Relaxed point defects in In8SbAs7 (F-43m)

Each is one defect in a periodic cell, named by the atoms that it adds and removes. Nearby atoms may have rearranged, and its site needn't be the most stable one. Unless it was free, the lattice is the bulk crystal's, which may come from another functional.

One interstitial H atom (As28HIn32Sb4, charge +1), relaxed in HSE06:
65
Lattice="0 12.2778 0 -12.2778 0 0 0 0 12.2778" pbc="T T T"
As -6.15 0.002 0.009
As -3.07 3.069 0
As -12.265 6.126 0.014
Sb -6.132 6.143 0.026
As -9.207 9.203 0.002
As -3.061 9.213 0
In -4.599 1.516 1.513
In -1.529 4.601 1.526
In -10.748 7.672 1.527
In -7.674 10.743 1.527
In -10.693 1.582 1.587
In -7.733 4.545 1.574
In -4.537 7.734 1.59
In -1.573 10.698 1.584
As -6.152 3.026 3.031
As -9.227 6.131 3.049
As -3.059 0.008 3.063
As -0.008 3.065 3.065
As -3.063 6.132 3.066
As -12.271 9.208 3.067
As -6.132 9.216 3.065
As -9.214 12.26 3.064
In -7.736 1.569 4.542
In -10.698 4.543 4.543
In -4.561 4.507 4.515
In -7.739 7.727 4.535
In -1.554 7.698 4.541
In -4.569 10.728 4.538
In -1.525 1.532 4.603
In -10.745 10.742 4.603
As -6.387 5.874 5.905
As -12.265 0.007 6.125
Sb -6.129 0.024 6.141
As -9.243 3.029 6.129
As -3.06 3.064 6.141
Sb -12.249 6.146 6.141
As -9.208 9.216 6.146
As -3.009 9.267 6.094
H -5.472 6.713 6.806
In -10.761 1.518 7.681
In -4.54 1.59 7.735
In -7.762 4.506 7.729
In -1.558 4.558 7.699
In -10.682 7.732 7.737
In -7.724 10.727 7.702
In -1.487 10.787 7.678
In -4.264 8.023 7.997
As -9.211 0.002 9.211
As -6.141 3.055 9.223
As -0.002 3.068 9.207
As -9.217 6.128 9.22
As 0 9.21 9.214
As -3.065 12.271 9.213
As -3.019 6.115 9.262
As -6.171 9.257 9.262
In -1.584 1.587 10.693
In -4.578 4.551 10.716
In -7.729 7.694 10.717
In -10.687 10.691 10.696
In -7.68 1.525 10.754
In -10.754 4.594 10.75
In -1.487 7.678 10.79
In -4.598 10.781 10.785
Sb -12.273 0.003 12.274
As -9.216 3.062 12.271

One interstitial H atom (As28HIn32Sb4, atomic moments summing to 0.6 μB), loosely relaxed in HSE06:
65
Lattice="0 12.2778 0 -12.2778 0 0 0 0 12.2778" pbc="T T T"
As -6.144 0.011 0.005
As -3.072 3.068 0.002
As -12.255 6.132 0.011
Sb -6.135 6.14 0.02
As -9.208 9.201 0.006
As -3.057 9.217 -0.001
Sb -0.002 12.276 0.001
In -4.606 1.516 1.519
In -1.522 4.605 1.518
In -10.749 7.664 1.533
In -7.671 10.75 1.52
In -10.688 1.587 1.586
In -7.738 4.54 1.585
In -4.536 7.738 1.589
In -1.583 10.688 1.598
As -6.145 3.034 3.029
As -9.216 6.14 3.05
As -3.056 0.02 3.057
As -0.008 3.066 3.068
As -3.061 6.13 3.066
As -12.26 9.21 3.061
As -6.136 9.218 3.067
As -9.213 12.261 3.066
In -7.732 1.58 4.538
In -10.686 4.547 4.54
In -4.56 4.506 4.523
In -7.737 7.724 4.549
In -1.553 7.712 4.535
In -4.555 10.729 4.532
In -1.527 1.528 4.609
In -10.75 10.741 4.608
As -6.373 5.878 5.897
As -12.262 0.01 6.121
Sb -6.134 0.015 6.143
As -9.256 3.017 6.133
As -3.056 3.066 6.14
Sb -12.258 6.139 6.143
As -9.208 9.221 6.144
As -3.007 9.269 6.098
H -5.503 6.686 6.863
In -10.771 1.508 7.69
In -4.541 1.592 7.736
In -7.76 4.509 7.707
In -1.567 4.545 7.719
In -10.68 7.733 7.736
In -7.737 10.719 7.72
In -1.485 10.789 7.673
In -4.323 7.965 7.935
As -9.208 0.013 9.213
As -12.268 3.072 9.208
As -6.144 3.063 9.222
As -9.211 6.125 9.219
As -0.004 9.208 9.216
As -6.159 9.269 9.249
As -3.068 12.267 9.217
As -3.005 6.131 9.251
In -1.584 1.594 10.688
In -4.558 4.561 10.699
In -7.721 7.712 10.702
In -10.681 10.692 10.691
In -7.68 1.524 10.759
In -10.753 4.593 10.757
In -1.495 7.669 10.796
In -4.609 10.771 10.79
As -9.208 3.068 12.27

One interstitial H atom (As28HIn32Sb4, charge -1), relaxed in HSE06:
65
Lattice="0 12.2778 0 -12.2778 0 0 0 0 12.2778" pbc="T T T"
As -9.205 3.086 0.005
As -3.069 3.072 0.008
As -9.196 9.223 0.034
As -3.053 9.209 0.007
In -4.604 1.534 1.538
In -1.526 4.611 1.528
In -10.736 7.68 1.526
In -7.656 10.76 1.537
In -10.696 1.589 1.569
In -7.704 4.542 1.597
In -4.55 7.717 1.571
In -1.598 10.711 1.596
As -9.199 0.016 3.059
As -3.099 -0.001 3.1
As -6.139 3.039 3.1
As -0.006 3.07 3.069
As -9.206 6.133 3.052
As -3.066 6.131 3.069
As -6.123 9.218 3.058
As -0.005 9.21 3.052
In -10.697 4.57 4.55
In -1.568 7.718 4.55
In -7.69 1.527 4.613
In -1.537 1.533 4.604
In -4.604 4.6 4.606
In -7.659 7.664 4.561
In -4.613 10.725 4.613
In -10.752 10.756 4.56
As -9.242 9.174 6.022
As -12.267 0.009 6.129
As -3.101 3.037 6.139
As -9.198 3.082 6.122
As -6.128 6.149 6.13
As -3.056 9.219 6.122
Sb -12.264 6.152 6.167
Sb -6.303 12.114 6.303
In -4.613 1.524 7.693
In -10.752 1.58 7.658
In -1.599 4.538 7.704
In -7.657 4.602 7.657
In -4.557 7.665 7.659
In -1.536 10.759 7.657
In -10.635 7.78 7.761
In -7.993 10.424 7.99
H -9.122 9.293 9.124
As -3.054 0.017 9.2
As -9.24 0.119 9.239
As -6.121 3.083 9.199
As -0.005 3.087 9.207
As -9.195 6.106 9.196
As -3.05 6.132 9.207
As -6.019 9.178 9.238
As -0.031 9.22 9.196
In -7.763 7.79 10.63
In -10.632 10.657 10.632
In -1.568 1.591 10.7
In -10.736 4.613 10.738
In -4.55 4.572 10.699
In -1.526 7.68 10.738
In -7.657 1.579 10.75
In -4.558 10.758 10.751
As -6.128 0.009 12.267
As -12.272 6.144 12.273
Sb -6.169 6.157 12.261
Sb -12.262 12.25 12.263
